Relaxed surfaces of FeSe2Li (P3m1)

Miller indices refer to the conventional cell with roughly a = 4.0 Å, c = 6.7 Å. A slab's termination, or an adsorbate's site, needn't be the most stable one. Unless it was free, the lattice is the bulk crystal's, which may come from another functional.

A (01-11) slab (16 Fe, 16 Li and 32 Se atoms), relaxed in r2SCAN with the first 24 atoms held:
64
Lattice="8.0029 0 0 0 15.1056 0 0 0 26.4107" pbc="T T F"
Se 2.054 5.276 11.175
Se 6.056 5.276 11.175
Se 3.948 12.828 11.175
Se 7.949 12.828 11.175
Se 2.029 1.406 11.791
Se 6.03 1.406 11.791
Se 3.974 8.959 11.791
Se 7.975 8.959 11.791
Fe 0.002 1.654 13.205
Fe 4.003 1.654 13.205
Fe 1.999 9.207 13.205
Fe 6 9.207 13.205
Li 1.946 5.001 13.638
Li 5.948 5.001 13.638
Li 0.054 12.554 13.638
Li 4.056 12.554 13.638
Se 3.948 3.666 14.243
Se 7.949 3.666 14.243
Se 2.054 11.219 14.243
Se 6.056 11.219 14.243
Se 2.029 7.349 14.859
Se 6.03 7.349 14.859
Se 3.974 14.902 14.859
Se 7.975 14.902 14.859
Se 7.807 6.617 8.032
Se 6.198 14.169 8.032
Li 4.328 0.644 8.081
Li 1.674 8.196 8.082
Li 5.471 5.609 8.177
Li 0.531 13.161 8.176
Se 1.887 0.231 8.361
Se 4.115 7.784 8.362
Se 4.146 3.17 8.637
Se 1.856 10.723 8.637
Se 7.89 3.063 8.787
Se 6.115 10.615 8.787
Fe 2.082 2.308 9.514
Fe 3.92 9.861 9.514
Li 7.521 0.477 9.583
Li 6.484 8.03 9.584
Fe 0.135 5.255 9.911
Fe 5.867 12.807 9.911
Fe 5.952 3.18 10.155
Fe 0.051 10.733 10.155
Li 3.889 6.692 10.611
Li 2.113 14.245 10.611
Fe 4.029 7.302 16.223
Fe 1.973 14.854 16.223
Li 7.974 2.249 16.32
Fe 7.996 7.417 16.275
Li 6.031 9.801 16.32
Fe 6.009 14.97 16.275
Li 3.888 3.177 16.694
Li 2.114 10.731 16.694
Fe 4.056 0.259 17.681
Se 2.093 1.621 17.672
Fe 1.946 7.813 17.681
Se 3.909 9.174 17.672
Se 5.848 1.799 17.756
Se 3.268 5.666 17.842
Se 0.154 9.353 17.756
Se 2.734 13.219 17.842
Se 0.724 5.758 17.858
Se 5.279 13.311 17.858

A (11-20) slab (8 Fe, 8 Li and 16 Se atoms), relaxed in r2SCAN with the first 16 atoms held:
32
Lattice="6.6881 0 0 -0.0468 6.9287 0 0 0 28.2522" pbc="T T F"
Fe -0.013 2.306 11.127
Se 2.25 2.305 11.071
Se 5.782 4.627 11.097
Li 3.136 4.619 11.179
Li 3.16 1.155 13.071
Fe -0.037 5.77 13.124
Se 5.806 1.163 13.154
Se 2.227 5.769 13.179
Fe -0.013 2.306 15.128
Se 2.25 2.305 15.073
Se 5.782 4.627 15.099
Li 3.136 4.619 15.181
Li 3.16 1.155 17.073
Fe -0.037 5.77 17.125
Se 5.806 1.163 17.155
Se 2.227 5.769 17.181
Se 2.51 2.074 7.024
Li 3.683 4.26 7.203
Se 6.167 4.433 7.411
Fe 1.267 3.073 8.624
Se 2.398 5.467 9.034
Li 3.393 0.96 9.089
Se 6.032 1.215 9.154
Fe 0.057 5.839 9.164
Fe 0.08 2.376 19.087
Se 6.008 4.681 19.099
Se 2.421 2.004 19.217
Li 3.37 4.426 19.166
Fe 1.244 6.539 19.628
Se 6.19 0.971 20.84
Li 3.706 0.799 21.05
Se 2.485 5.541 21.229

A (01-11) slab (16 Fe, 16 Li and 32 Se atoms, net moment 1.1 μB), relaxed in r2SCAN with the first 24 atoms held:
64
Lattice="8.0029 0 0 0 15.1056 0 0 0 25.7949" pbc="T T F"
Fe 1.999 3.264 11.552
Fe 6 3.264 11.552
Fe 0.002 10.817 11.552
Fe 4.003 10.817 11.552
Li 0.054 6.611 11.985
Li 4.056 6.611 11.985
Li 1.946 14.164 11.985
Li 5.948 14.164 11.985
Se 2.054 5.276 12.59
Se 6.056 5.276 12.59
Se 3.948 12.828 12.59
Se 7.949 12.828 12.59
Se 2.029 1.406 13.205
Se 6.03 1.406 13.205
Se 3.974 8.959 13.205
Se 7.975 8.959 13.205
Fe 0.002 1.654 14.619
Fe 4.003 1.654 14.619
Fe 1.999 9.207 14.619
Fe 6 9.207 14.619
Li 1.946 5.001 15.052
Li 5.948 5.001 15.052
Li 0.054 12.554 15.052
Li 4.056 12.554 15.052
Se 2.028 4.509 7.454
Se 6.028 4.518 7.452
Se 3.976 12.071 7.452
Se 7.976 12.062 7.454
Fe 0.03 4.878 8.576
Fe 4.031 4.883 8.579
Fe 1.97 12.431 8.576
Fe 5.972 12.436 8.579
Li 3.973 0.711 8.878
Li 7.975 0.718 8.872
Li 2.028 8.271 8.872
Li 6.031 8.264 8.878
Se 0.03 7.013 9.461
Se 4.026 7.017 9.467
Se 1.971 14.566 9.461
Se 5.978 14.57 9.467
Se 3.982 2.975 10.226
Se 7.98 2.976 10.225
Se 2.024 10.529 10.225
Se 6.022 10.528 10.226
Se 3.566 3.38 16.193
Se 7.568 3.366 16.181
Se 1.521 7.455 16.225
Se 5.508 7.46 16.249
Se 2.435 10.919 16.181
Se 6.437 10.933 16.193
Se 0.48 15.008 16.225
Se 4.496 15.013 16.249
Fe 2.585 1.215 16.98
Fe 6.566 1.189 16.977
Fe 3.438 8.741 16.977
Fe 7.418 8.768 16.98
Li 0.392 2.756 18.661
Li 4.384 2.771 18.661
Li 1.608 10.309 18.661
Li 5.62 10.324 18.661
Se 2.391 1.385 19.223
Se 6.393 1.394 19.214
Se 3.611 8.947 19.214
Se 7.612 8.938 19.223

A (11-22) slab (16 Fe, 16 Li and 32 Se atoms), relaxed in r2SCAN with the first 24 atoms held:
64
Lattice="6.9288 0 0 0.0903 15.5871 0 0 0 27.7349" pbc="T T F"
Se 2.29 2.137 11.618
Se 2.335 9.931 11.618
Se 1.169 5.901 11.793
Se 1.214 13.694 11.793
Li 4.598 1.419 12.174
Fe 5.77 5.133 12.217
Li 4.643 9.212 12.174
Fe 5.815 12.927 12.217
Se 5.754 3.219 13.427
Se 5.799 11.013 13.427
Se 4.633 6.899 13.462
Se 4.678 14.693 13.462
Li 1.134 2.39 13.797
Li 1.179 10.184 13.797
Fe 2.306 6.162 13.938
Fe 2.351 13.956 13.938
Se 2.29 4.191 15.052
Se 2.335 11.985 15.052
Se 1.124 0.162 15.227
Se 1.169 7.955 15.227
Li 4.598 3.473 15.607
Li 4.643 11.267 15.607
Fe 5.77 7.188 15.651
Fe 5.815 14.981 15.651
Se 2.126 7.779 7.995
Se 2.171 15.573 7.995
Se 1.077 3.847 8.677
Se 1.122 11.641 8.677
Li 0.417 6.504 9.27
Li 4.08 7.233 9.292
Li 0.463 14.297 9.27
Li 4.125 15.026 9.292
Fe 1.281 1.547 9.451
Fe 1.326 9.341 9.451
Se 5.911 0.951 10.032
Se 4.777 4.789 10.045
Se 5.956 8.744 10.032
Se 4.822 12.582 10.045
Fe 2.432 4.232 10.547
Fe 2.478 12.025 10.547
Fe 6.695 3.097 10.759
Fe 6.74 10.89 10.759
Se 6.221 5.11 16.705
Se 6.266 12.904 16.705
Se 4.54 1.034 16.895
Se 4.585 8.828 16.895
Fe 2.129 0.595 17.414
Fe 2.174 8.388 17.414
Li 1.928 4.734 17.503
Li 1.973 12.528 17.503
Se 1.174 2.519 18.45
Se 1.219 10.313 18.45
Se 4.761 4.514 18.52
Se 4.806 12.308 18.52
Fe 5.696 2.265 18.745
Fe 5.741 10.059 18.745
Se 1.931 6.738 18.999
Se 1.976 14.531 18.999
Li 4.454 7.081 19.249
Li 4.499 14.875 19.249
Li 0.822 0.807 20.306
Li 0.867 8.6 20.306
Se 5.272 1.163 20.688
Se 5.317 8.957 20.688

A (01-12) slab (12 Fe, 12 Li and 24 Se atoms), relaxed in r2SCAN with the first 18 atoms held:
48
Lattice="8.0029 0 0 0 9.6625 0 0 0 28.5273" pbc="T T F"
Fe 0.002 2.999 11.866
Fe 4.003 2.999 11.866
Se 3.974 0.712 12.844
Se 7.975 0.712 12.844
Li 1.946 6.036 13.339
Li 5.948 6.036 13.339
Se 3.948 4.577 13.489
Se 7.949 4.577 13.489
Fe 1.999 0.499 14.264
Fe 6 0.499 14.264
Se 2.029 7.874 15.242
Se 6.03 7.874 15.242
Li 0.054 3.535 15.737
Li 4.056 3.535 15.737
Se 2.054 2.077 15.886
Se 6.056 2.077 15.886
Fe 0.002 7.661 16.662
Fe 4.003 7.661 16.662
Li 1.534 0.95 7.619
Se 3.823 5.495 8.163
Se 7.786 5.457 8.166
Se 7.643 9.45 8.547
Se 3.501 0.748 8.983
Fe 1.858 5.333 9.456
Fe 5.779 5.346 9.455
Li 3.723 7.801 9.525
Fe 7.781 7.385 9.621
Li 5.779 0.529 9.991
Li 1.442 0.014 10.413
Se 1.996 3.054 10.468
Se 6.026 3.139 10.52
Se 1.75 7.155 11.025
Se 5.808 7.182 10.951
Se 4.021 5.361 17.584
Se 7.994 5.362 17.596
Li 1.94 0.949 18.099
Li 5.961 0.92 18.077
Se 3.947 9.165 18.363
Se 7.961 9.059 18.48
Fe 1.985 4.935 18.876
Fe 6.084 4.817 18.97
Se 2.346 2.872 19.875
Li 0.005 7.01 19.912
Se 5.676 2.764 19.969
Li 4.149 7.645 20.231
Fe 4.055 4.498 20.361
Se 2.286 6.14 20.897
Se 5.862 6.019 21.03
